Relaxed structures: R-3m Bi(0001) on P2/c LuTaO4(010)

6 cells of Bi(0001) on 4 of LuTaO4(010), with [10-10] along [10-1]; the film is strained by +1.4% and −3.9% in the plane and +2.2% along its normal. The learned potential PET-MAD placed the film on the substrate, for up to three pairs of terminations. DFT then relaxed up to 6 Å on each side of the interface, with the rest of the substrate held and the rest of the film rigid, and the same atoms of each slab alone.

The interface (Bi36Lu32O128Ta32), relaxed in r2SCAN+rVV10:
228
Lattice="5.5489 5.1611 0 -8.985 10.3223 0 0 0 48" pbc="T T F"
O 1.648 2.394 7.378
O -0.857 5.354 7.378
O 4.164 5.354 7.378
O -2.845 7.555 7.378
O 2.176 7.555 7.378
O -5.349 10.515 7.378
O -0.329 10.515 7.378
O -2.317 12.716 7.378
Lu 0.392 3.873 8.339
Lu -4.1 9.034 8.339
Lu 0.92 9.034 8.339
Lu -3.572 14.195 8.339
Ta -1.853 6.453 8.464
Ta 3.167 6.453 8.464
Ta -6.346 11.614 8.464
Ta -1.325 11.614 8.464
O -1.046 2.532 9.229
O -3.185 5.209 9.227
O 1.836 5.209 9.227
O -5.539 7.693 9.229
O -0.518 7.693 9.229
O -7.678 10.37 9.227
O -2.657 10.37 9.227
O -5.01 12.854 9.229
O 1.596 2.609 10.041
O -0.807 5.131 10.043
O 4.214 5.131 10.043
O -2.896 7.77 10.041
O 2.125 7.77 10.041
O -5.299 10.292 10.043
O -0.279 10.292 10.043
O -2.368 12.931 10.041
Ta -2.115 3.87 10.733
Ta 2.906 3.87 10.733
Ta -6.607 9.031 10.733
Ta -1.587 9.031 10.733
Lu 0.132 1.291 11.092
Lu -4.361 6.452 11.092
Lu 0.66 6.452 11.092
Lu -3.833 11.614 11.092
O -0.947 3.035 11.914
O -3.283 4.706 11.912
O 1.737 4.706 11.912
O -5.44 8.196 11.914
O -0.419 8.196 11.914
O -7.776 9.867 11.912
O -2.755 9.867 11.912
O -4.912 13.357 11.914
O 1.452 2.11 12.8
O -0.659 5.631 12.8
O 4.361 5.632 12.8
O -3.041 7.271 12.8
O 1.98 7.271 12.8
O -5.152 10.793 12.8
O -0.131 10.793 12.8
O -2.513 12.432 12.8
Lu 0.396 3.871 13.611
Lu -4.096 9.032 13.611
Lu 0.924 9.032 13.611
Lu -3.568 14.193 13.611
Ta -1.85 6.451 13.99
Ta 3.171 6.451 13.99
Ta -6.343 11.613 13.99
Ta -1.322 11.613 13.99
O -1.067 2.581 14.701
O -3.161 5.16 14.701
O 1.859 5.16 14.701
O -5.56 7.742 14.701
O -0.539 7.742 14.701
O -7.654 10.322 14.701
O -2.633 10.322 14.701
O -5.031 12.904 14.701
O 1.595 2.58 15.417
O -0.803 5.162 15.417
O 4.218 5.162 15.417
O -2.897 7.741 15.417
O 2.123 7.741 15.417
O -5.296 10.323 15.417
O -0.275 10.323 15.417
O -2.369 12.902 15.417
Ta -2.114 3.871 16.128
Ta 2.906 3.871 16.128
Ta -6.607 9.032 16.128
Ta -1.586 9.032 16.128
Lu 0.132 1.29 16.507
Lu -4.361 6.451 16.507
Lu 0.66 6.451 16.507
Lu -3.832 11.613 16.507
O -0.923 3.051 17.318
O -3.305 4.691 17.318
O 1.716 4.691 17.318
O -5.416 8.212 17.318
O -0.395 8.212 17.318
O -7.797 9.852 17.318
O -2.777 9.852 17.318
O -4.888 13.373 17.318
O 1.452 2.11 18.173
O -0.659 5.631 18.173
O 4.361 5.632 18.173
O -3.041 7.271 18.173
O 1.98 7.271 18.173
O -5.152 10.793 18.173
O -0.131 10.793 18.173
O -2.513 12.432 18.173
Lu 0.396 3.871 18.984
Lu -4.096 9.032 18.984
Lu 0.924 9.032 18.984
Lu -3.568 14.193 18.984
Ta -1.85 6.451 19.363
Ta 3.171 6.451 19.363
Ta -6.343 11.613 19.363
Ta -1.322 11.613 19.363
O -1.067 2.581 20.074
O -3.161 5.16 20.074
O 1.859 5.16 20.074
O -5.56 7.742 20.074
O -0.539 7.742 20.074
O -7.654 10.322 20.074
O -2.633 10.322 20.074
O -5.031 12.904 20.074
O 1.595 2.58 20.79
O -0.803 5.162 20.79
O 4.218 5.162 20.79
O -2.897 7.741 20.79
O 2.123 7.741 20.79
O -5.296 10.323 20.79
O -0.275 10.323 20.79
O -2.369 12.902 20.79
Ta -2.114 3.871 21.501
Ta 2.906 3.871 21.501
Ta -6.607 9.032 21.501
Ta -1.586 9.032 21.501
Lu 0.132 1.29 21.88
Lu -4.361 6.451 21.88
Lu 0.66 6.451 21.88
Lu -3.832 11.613 21.88
O -0.923 3.051 22.691
O -3.305 4.691 22.691
O 1.716 4.691 22.691
O -5.416 8.212 22.691
O -0.395 8.212 22.691
O -7.797 9.852 22.691
O -2.777 9.852 22.691
O -4.888 13.373 22.691
O 1.459 2.126 23.549
O 4.355 5.614 23.549
O 1.99 7.288 23.541
O -5.162 10.777 23.543
O -0.666 5.615 23.566
O -3.034 7.286 23.559
O -0.141 10.777 23.56
O -2.508 12.446 23.567
Lu 0.399 3.868 24.373
Lu -4.101 9.033 24.371
Lu 0.927 9.03 24.37
Lu -3.573 14.193 24.373
Ta -1.854 6.452 24.731
Ta 3.169 6.453 24.712
Ta -6.342 11.61 24.714
Ta -1.323 11.608 24.733
O -1.066 2.556 25.411
O -3.163 5.181 25.42
O 1.86 5.188 25.408
O -5.564 7.722 25.416
O -0.54 7.726 25.413
O -7.656 10.342 25.408
O -2.635 10.334 25.419
O -5.034 12.876 25.414
O 1.552 2.63 26.209
O -0.772 5.127 26.247
O 4.258 5.108 26.21
O -2.927 7.768 26.227
O 2.088 7.79 26.186
O -5.26 10.275 26.188
O -0.249 10.293 26.229
O -2.405 12.93 26.249
Ta -2.12 3.866 26.962
Ta 2.905 3.869 26.957
Ta -6.603 9.033 26.956
Ta -1.589 9.03 26.965
Lu 0.13 1.288 27.098
Lu -4.362 6.448 27.127
Lu 0.678 6.471 27.101
Lu -3.853 11.589 27.119
O -1.146 2.74 28.046
O 1.923 4.987 28.04
O -0.572 7.942 28.046
O -7.582 10.154 28.04
O -3.138 4.938 28.057
O -5.589 7.958 28.051
O -2.608 10.105 28.059
O -5.112 13.069 28.052
Bi -5.207 10.336 30.54
Bi 0.821 3.408 30.591
Bi -2.249 6.908 30.574
Bi 2.01 7.68 30.552
Bi -0.837 11.169 30.554
Bi -3.944 14.726 30.577
Bi -1.659 4.304 32.134
Bi -3.311 12.106 32.103
Bi 2.628 5.198 32.248
Bi -4.625 7.818 32.23
Bi -0.358 8.627 32.21
Bi -7.582 11.222 32.247
Bi -1.029 1.886 34.708
Bi -4.022 5.326 34.706
Bi 0.244 6.183 34.711
Bi -7.02 8.764 34.715
Bi -2.746 9.634 34.707
Bi -5.734 13.064 34.71
Bi 0.834 3.645 36.34
Bi -2.161 7.085 36.34
Bi 2.111 7.946 36.34
Bi -5.156 10.526 36.34
Bi -0.884 11.386 36.34
Bi -3.879 14.827 36.34
Bi -1.575 4.611 38.919
Bi 2.697 5.471 38.919
Bi -4.57 8.051 38.919
Bi -0.298 8.912 38.919
Bi -7.565 11.492 38.919
Bi -3.293 12.352 38.919
Bi -0.991 2.075 40.55
Bi -3.986 5.515 40.55
Bi 0.285 6.375 40.55
Bi -6.981 8.956 40.55
Bi -2.709 9.816 40.55
Bi -5.705 13.257 40.55

The strained slab of R-3m Bi(0001) alone (Bi36), relaxed in r2SCAN+rVV10:
36
Lattice="5.5489 5.1611 0 -8.985 10.3223 0 0 0 23.04" pbc="T T F"
Bi 0.769 3.444 6.519
Bi -2.226 6.884 6.519
Bi 2.046 7.745 6.519
Bi -5.221 10.325 6.519
Bi -0.949 11.185 6.519
Bi -3.944 14.626 6.519
Bi -1.642 4.341 8.159
Bi 2.63 5.202 8.159
Bi -4.637 7.782 8.159
Bi -0.365 8.642 8.159
Bi -7.632 11.223 8.159
Bi -3.36 12.083 8.159
Bi -1.055 1.867 10.692
Bi -4.05 5.308 10.692
Bi 0.222 6.168 10.692
Bi -7.045 8.748 10.692
Bi -2.773 9.608 10.692
Bi -5.768 13.049 10.692
Bi 0.807 3.627 12.322
Bi -2.188 7.068 12.322
Bi 2.084 7.928 12.322
Bi -5.182 10.509 12.322
Bi -0.911 11.369 12.322
Bi -3.906 14.81 12.322
Bi -1.601 4.593 14.901
Bi 2.671 5.454 14.901
Bi -4.596 8.034 14.901
Bi -0.324 8.894 14.901
Bi -7.591 11.475 14.901
Bi -3.319 12.335 14.901
Bi -1.018 2.057 16.532
Bi -4.013 5.498 16.532
Bi 0.259 6.358 16.532
Bi -7.008 8.939 16.532
Bi -2.736 9.799 16.532
Bi -5.731 13.24 16.532
